Relaxed structures: I41/amd Sn(100) on Pm-3m NdCd(100)

7 cells of Sn(100) on 9 of NdCd(100), with [013] along [010]; the film is strained by +3.0% and −1.9% in the plane and −0.5% along its normal. The learned potential PET-MAD placed the film on the substrate, for up to three pairs of terminations. DFT then relaxed up to 6 Å on each side of the interface, with the rest of the substrate held and the rest of the film rigid, and the same atoms of each slab alone.

The interface (Cd36Nd36Sn56), relaxed in r2SCAN+rVV10:
128
Lattice="-11.4681 0 0 -3.8227 -11.4681 0 0 0 38.4" pbc="T T F"
Cd -13.374 -9.564 6.649
Cd -9.551 -9.564 6.649
Cd -5.729 -9.564 6.649
Cd -13.374 -5.741 6.649
Cd -9.551 -5.741 6.649
Cd -5.729 -5.741 6.649
Cd -9.551 -1.919 6.649
Cd -5.729 -1.919 6.649
Cd -1.906 -1.919 6.649
Nd -11.465 -7.652 8.558
Nd -7.642 -7.652 8.558
Nd -3.82 -7.652 8.558
Nd -11.465 -3.83 8.558
Nd -7.642 -3.83 8.558
Nd -3.82 -3.83 8.558
Nd -11.465 -0.007 8.558
Nd -7.642 -0.007 8.558
Nd -3.82 -0.007 8.558
Cd -13.373 -9.556 10.585
Cd -9.55 -9.556 10.585
Cd -5.728 -9.556 10.585
Cd -13.373 -5.733 10.585
Cd -9.55 -5.733 10.585
Cd -5.728 -5.733 10.585
Cd -9.55 -1.911 10.585
Cd -5.728 -1.911 10.585
Cd -1.905 -1.911 10.585
Nd -11.468 -7.645 12.61
Nd -7.645 -7.645 12.61
Nd -3.823 -7.645 12.61
Nd -11.468 -3.823 12.61
Nd -7.645 -3.823 12.61
Nd -3.823 -3.823 12.61
Nd -7.645 0 12.61
Nd -3.823 0 12.61
Nd 0 0 12.61
Cd -13.379 -9.557 14.522
Cd -9.557 -9.557 14.522
Cd -5.734 -9.557 14.522
Cd -9.557 -5.734 14.522
Cd -5.734 -5.734 14.522
Cd -1.911 -5.734 14.522
Cd -9.557 -1.911 14.522
Cd -5.734 -1.911 14.522
Cd -1.911 -1.911 14.522
Nd -11.476 -3.851 16.336
Nd -3.806 -11.382 16.372
Nd -7.535 -7.667 16.397
Nd -3.866 -7.641 16.431
Nd -7.625 -3.869 16.387
Nd -3.854 -3.787 16.351
Nd -7.674 -0.026 16.42
Nd -7.514 -11.423 16.479
Nd -11.613 -7.67 16.481
Cd -9.573 -9.53 18.06
Cd -9.581 -5.853 18.063
Cd -1.792 -1.975 18.113
Cd -9.749 -1.91 18.17
Cd -5.716 -1.843 18.182
Cd -2.045 -5.651 18.285
Cd -13.575 -9.576 18.422
Cd -5.37 -5.608 18.49
Cd -5.413 -9.525 18.573
Nd -7.739 -3.669 19.937
Nd -7.506 -7.42 19.977
Nd -11.319 -4.407 20.244
Nd -7.967 -0.108 20.234
Nd -8.129 -11.162 20.313
Nd -3.635 -3.277 20.291
Nd -10.866 -8.076 20.521
Nd -0.304 -0.65 20.502
Nd -3.234 -7.418 20.689
Sn -5.622 -9.591 21.638
Sn -5.773 -5.378 21.623
Sn -6.044 -2.187 22.346
Sn -8.964 -5.564 22.443
Sn -9.274 -2.267 22.41
Sn -12.867 -9.326 22.733
Sn -3.064 -1.014 22.823
Sn -10.211 -10.678 22.914
Sn -8.221 -8.587 22.877
Sn -12.082 -6.315 22.876
Sn -12.267 -2.908 22.881
Sn -3.189 -4.853 23.016
Sn -14.874 -11.329 23.453
Sn -4.631 -7.554 23.561
Sn -6.609 -2.695 25.232
Sn -8.785 -4.956 25.345
Sn -9.247 -1.262 25.491
Sn -12.074 -9.854 25.67
Sn -7.469 -9.108 25.689
Sn -12.751 -5.884 25.744
Sn -11.51 -3.186 25.741
Sn -2.829 -1.572 25.709
Sn -9.362 -11.431 25.779
Sn -6.195 -6.446 25.811
Sn -4.083 -4.315 25.776
Sn -4.863 -10.668 25.917
Sn -10.185 -7.532 25.928
Sn -3.141 -8.225 26.031
Sn -15.093 -11.412 28.649
Sn -10.403 -10.803 28.649
Sn -6.356 -9.774 28.649
Sn -13.134 -9.165 28.649
Sn -9.086 -8.135 28.649
Sn -4.396 -7.527 28.649
Sn -11.817 -6.497 28.649
Sn -7.127 -5.888 28.649
Sn -3.079 -4.859 28.649
Sn -9.857 -4.25 28.649
Sn -5.81 -3.22 28.649
Sn -1.119 -2.612 28.649
Sn -8.54 -1.582 28.649
Sn -3.85 -0.974 28.649
Sn -4.844 -10.697 31.369
Sn -11.953 -9.869 31.375
Sn -7.574 -9.059 31.369
Sn -3.215 -8.231 31.375
Sn -10.305 -7.42 31.369
Sn -5.946 -6.593 31.375
Sn -13.036 -5.782 31.369
Sn -8.676 -4.954 31.375
Sn -4.298 -4.144 31.369
Sn -11.407 -3.316 31.375
Sn -7.028 -2.505 31.369
Sn -2.669 -1.678 31.375
Sn -9.759 -0.867 31.369
Sn -5.4 -0.039 31.375

The strained slab of I41/amd Sn(100) alone (Sn56), relaxed in r2SCAN+rVV10:
56
Lattice="-11.4681 0 0 -3.8227 -11.4681 0 0 0 21.6" pbc="T T F"
Sn -14.877 -11.445 6.641
Sn -10.508 -10.621 6.646
Sn -6.139 -9.808 6.644
Sn -13.238 -8.983 6.646
Sn -8.871 -8.169 6.645
Sn -4.5 -7.345 6.643
Sn -11.599 -6.531 6.643
Sn -7.23 -5.707 6.644
Sn -2.862 -4.892 6.646
Sn -9.961 -4.069 6.647
Sn -5.594 -3.254 6.646
Sn -1.224 -2.43 6.647
Sn -8.326 -1.615 6.642
Sn -3.956 -0.791 6.646
Sn -9.278 -11.355 9.363
Sn -4.643 -10.703 9.358
Sn -12.01 -9.717 9.363
Sn -7.374 -9.064 9.359
Sn -3.273 -8.079 9.363
Sn -10.106 -7.425 9.359
Sn -6.002 -6.44 9.361
Sn -12.836 -5.788 9.358
Sn -8.731 -4.803 9.363
Sn -4.099 -4.149 9.361
Sn -11.462 -3.165 9.365
Sn -6.829 -2.51 9.36
Sn -2.725 -1.526 9.364
Sn -9.559 -0.873 9.357
Sn -15.036 -11.337 12.262
Sn -10.346 -10.729 12.263
Sn -6.298 -9.699 12.262
Sn -13.076 -9.09 12.263
Sn -9.029 -8.06 12.262
Sn -4.339 -7.452 12.263
Sn -11.759 -6.422 12.262
Sn -7.069 -5.814 12.263
Sn -3.022 -4.784 12.262
Sn -9.8 -4.175 12.263
Sn -5.752 -3.146 12.262
Sn -1.062 -2.537 12.263
Sn -8.483 -1.507 12.262
Sn -3.793 -0.899 12.263
Sn -9.165 -11.433 14.988
Sn -4.787 -10.622 14.982
Sn -11.895 -9.794 14.988
Sn -7.517 -8.984 14.982
Sn -3.158 -8.156 14.988
Sn -10.248 -7.346 14.982
Sn -5.888 -6.518 14.988
Sn -12.978 -5.707 14.982
Sn -8.619 -4.879 14.988
Sn -4.24 -4.069 14.982
Sn -11.349 -3.241 14.988
Sn -6.971 -2.431 14.982
Sn -2.612 -1.603 14.988
Sn -9.701 -0.792 14.982

The interface (Cd36Nd36Sn56), relaxed in r2SCAN+rVV10:
128
Lattice="-11.4681 0 0 -3.8227 -11.4681 0 0 0 38.4" pbc="T T F"
Nd -11.469 -7.652 6.929
Nd -7.646 -7.652 6.929
Nd -3.824 -7.652 6.929
Nd -11.469 -3.83 6.929
Nd -7.646 -3.83 6.929
Nd -3.824 -3.83 6.929
Nd -11.469 -0.007 6.929
Nd -7.646 -0.007 6.929
Nd -3.824 -0.007 6.929
Cd -13.379 -9.561 8.765
Cd -9.556 -9.561 8.765
Cd -5.733 -9.561 8.765
Cd -13.379 -5.739 8.765
Cd -9.556 -5.739 8.765
Cd -5.733 -5.739 8.765
Cd -9.556 -1.916 8.765
Cd -5.733 -1.916 8.765
Cd -1.911 -1.916 8.765
Nd -11.469 -7.645 10.848
Nd -7.647 -7.645 10.848
Nd -3.824 -7.645 10.848
Nd -11.469 -3.822 10.848
Nd -7.647 -3.822 10.848
Nd -3.824 -3.822 10.848
Nd -7.647 0 10.848
Nd -3.824 0 10.848
Nd -0.001 0 10.848
Cd -13.379 -9.557 12.853
Cd -9.557 -9.557 12.853
Cd -5.734 -9.557 12.853
Cd -9.557 -5.734 12.853
Cd -5.734 -5.734 12.853
Cd -1.911 -5.734 12.853
Cd -9.557 -1.911 12.853
Cd -5.734 -1.911 12.853
Cd -1.911 -1.911 12.853
Nd -11.468 -7.645 14.765
Nd -7.645 -7.645 14.765
Nd -3.823 -7.645 14.765
Nd -11.468 -3.823 14.765
Nd -7.645 -3.823 14.765
Nd -3.823 -3.823 14.765
Nd -7.645 0 14.765
Nd -3.823 0 14.765
Nd 0 0 14.765
Cd -5.665 -9.589 16.454
Cd -9.69 -9.475 16.623
Cd -13.264 -9.577 16.671
Cd -5.761 -5.359 16.823
Cd -9.57 -2.094 16.79
Cd -5.789 -2.12 16.767
Cd -1.833 -2.338 16.899
Cd -13.123 -5.481 17.005
Cd -9.817 -5.476 17.017
Nd -7.548 -11.459 18.172
Nd -7.59 -7.606 18.179
Nd -3.805 -7.609 18.166
Nd -0.072 -0.141 18.46
Nd -11.362 -11.39 18.556
Nd -11.416 -7.723 19.041
Nd -7.793 -3.686 19.123
Nd -3.966 -3.735 19.074
Nd -11.725 -4.059 20.01
Cd -5.689 -9.453 20.187
Cd -13.836 -9.517 20.293
Cd -8.725 -9.488 20.444
Cd -5.749 -6.277 20.384
Cd -9.002 -6.314 20.693
Cd -9.613 -1.312 20.708
Cd -2.212 -1.286 20.67
Cd -5.297 -1.081 20.71
Cd -2.565 -6.497 20.777
Sn -11.241 -10.521 21.651
Sn -5.948 -3.635 21.899
Sn -3.002 -4.004 22.335
Sn -3.915 -10.959 22.45
Sn -9.313 -3.787 22.352
Sn -11.678 -6.149 22.611
Sn -11.957 -2.377 22.926
Sn -9.519 -8.24 23.037
Sn -6.518 -9.456 23.079
Sn -4.424 -7.23 23.118
Sn -13.083 -8.749 23.189
Sn -7.197 -5.981 23.187
Sn -3.87 -0.668 23.345
Sn -7.71 -1.434 23.364
Sn -3.683 -4.044 25.293
Sn -12.507 -5.676 25.533
Sn -8.638 -4.479 25.488
Sn -4.332 -10.576 25.649
Sn -9.153 -11.155 25.774
Sn -11.746 -9.554 25.807
Sn -11.293 -2.959 25.755
Sn -6.313 -2.512 25.793
Sn -7.135 -8.887 25.925
Sn -3.082 -7.889 25.879
Sn -9.844 -7.228 25.875
Sn -5.717 -6.224 25.877
Sn -2.475 -1.347 25.905
Sn -9.365 -0.685 25.863
Sn -14.796 -11.16 28.669
Sn -10.105 -10.551 28.669
Sn -6.058 -9.522 28.669
Sn -12.836 -8.913 28.669
Sn -8.789 -7.883 28.669
Sn -4.098 -7.275 28.669
Sn -11.519 -6.245 28.669
Sn -6.829 -5.636 28.669
Sn -2.781 -4.607 28.669
Sn -9.559 -3.998 28.669
Sn -5.512 -2.969 28.669
Sn -0.822 -2.36 28.669
Sn -8.242 -1.33 28.669
Sn -3.552 -0.722 28.669
Sn -8.925 -11.255 31.395
Sn -4.546 -10.445 31.389
Sn -11.655 -9.617 31.395
Sn -7.277 -8.807 31.389
Sn -2.918 -7.979 31.395
Sn -10.007 -7.168 31.389
Sn -5.648 -6.341 31.395
Sn -12.738 -5.53 31.389
Sn -8.379 -4.702 31.395
Sn -4 -3.892 31.389
Sn -11.109 -3.064 31.395
Sn -6.731 -2.253 31.389
Sn -2.372 -1.426 31.395
Sn -9.461 -0.615 31.389
